Relaxed structures: Pm-3m HoMg(100) on P4/mmm CoPt(001)

1 cell of HoMg(100) on 2 of CoPt(001), with [001] along [110]; the film is strained by +0.4% and +0.4% in the plane and −0.4% along its normal. The learned potential PET-MAD placed the film on the substrate, for up to three pairs of terminations. DFT then relaxed up to 6 Å on each side of the interface, with the rest of the substrate held and the rest of the film rigid, and the same atoms of each slab alone.

The interface (8 Co, 4 Ho, 4 Mg and 8 Pt atoms), relaxed in r2SCAN+rVV10:
24
Lattice="2.6719 2.6719 0 -2.6719 2.6719 0 0 0 43.2" pbc="T T F"
Co 0 0 7.285
Co 0 2.672 7.285
Pt -1.336 1.336 9.14
Pt 1.336 1.336 9.14
Co 0 0 10.996
Co 0 2.672 10.996
Pt -1.336 1.336 12.852
Pt 1.336 1.336 12.852
Co 0 0 14.707
Co 0 2.672 14.707
Pt -1.335 1.335 16.558
Pt -1.336 4.007 16.558
Co 0 2.671 18.397
Co 0.001 5.342 18.433
Pt -1.335 4.006 20.24
Pt 1.337 4.006 20.24
Ho -0.001 2.673 22.332
Mg -0.003 0.006 24.461
Ho -0.004 2.68 26.285
Mg -0.005 0.01 28.151
Ho -0.005 2.682 30.025
Mg -0.003 0.01 31.907
Ho -0.004 2.68 33.826
Mg -0.002 0.008 35.789

The strained slab of Pm-3m HoMg(100) alone (4 Ho and 4 Mg atoms), relaxed in r2SCAN+rVV10:
8
Lattice="2.6719 2.6719 0 -2.6719 2.6719 0 0 0 26.88" pbc="T T F"
Ho -0.009 2.692 6.878
Mg -0.01 0.02 8.673
Ho -0.01 2.692 10.559
Mg -0.01 0.02 12.452
Ho -0.011 2.692 14.327
Mg -0.009 0.02 16.208
Ho -0.01 2.69 18.128
Mg -0.008 0.018 20.09

The interface (8 Co, 4 Ho, 4 Mg and 8 Pt atoms), relaxed in r2SCAN+rVV10:
24
Lattice="2.6719 2.6719 0 -2.6719 2.6719 0 0 0 43.2" pbc="T T F"
Pt -1.336 1.336 7.392
Pt 1.336 1.336 7.392
Co 0 0 9.248
Co 0 2.672 9.248
Pt -1.336 1.336 11.103
Pt 1.336 1.336 11.103
Co 0 0 12.959
Co 0 2.672 12.959
Pt -1.336 1.336 14.815
Pt 1.336 1.336 14.815
Co 0 0.001 16.665
Co 0 2.673 16.659
Pt -1.336 1.337 18.501
Pt 1.336 1.337 18.495
Co 0.001 0.002 20.341
Co 0 2.674 20.345
Ho 1.337 1.341 22.458
Mg -1.334 1.342 24.457
Ho 1.338 1.343 26.267
Mg -1.334 1.343 28.117
Ho 1.338 1.343 29.991
Mg -1.332 1.343 31.872
Ho 1.339 1.342 33.792
Mg -1.331 1.342 35.755

The interface (8 Co, 4 Ho, 4 Mg and 8 Pt atoms), relaxed in r2SCAN+rVV10:
24
Lattice="2.6719 2.6719 0 -2.6719 2.6719 0 0 0 40.32" pbc="T T F"
Co 0 0 6.539
Co 0 2.672 6.539
Pt -1.336 1.336 8.395
Pt 1.336 1.336 8.395
Co 0 0 10.251
Co 0 2.672 10.251
Pt -1.336 1.336 12.106
Pt 1.336 1.336 12.106
Co 0 0 13.962
Co 0 2.672 13.962
Pt -1.335 4.006 15.8
Pt 1.336 4.006 15.8
Co 0.001 2.668 17.663
Co 0.001 5.34 17.656
Pt -1.335 4.003 19.463
Pt 1.337 4.003 19.463
Mg 0.002 5.338 21.165
Ho 0.002 2.666 22.367
Mg 0.003 5.336 24.295
Ho 0.004 2.665 26.223
Mg 0.004 5.336 28.097
Ho 0.002 2.664 30.008
Mg -2.666 2.666 31.913
Ho 0.006 2.664 33.758

The strained slab of Pm-3m HoMg(100) alone (4 Ho and 4 Mg atoms), relaxed in r2SCAN+rVV10:
8
Lattice="2.6719 2.6719 0 -2.6719 2.6719 0 0 0 26.88" pbc="T T F"
Mg 0.003 0.004 6.812
Ho 0.003 2.674 8.8
Mg -2.67 2.673 10.7
Ho 0.002 2.672 12.56
Mg -2.67 2.672 14.434
Ho 0 2.672 16.345
Mg -2.668 2.674 18.25
Ho 0.004 2.672 20.095
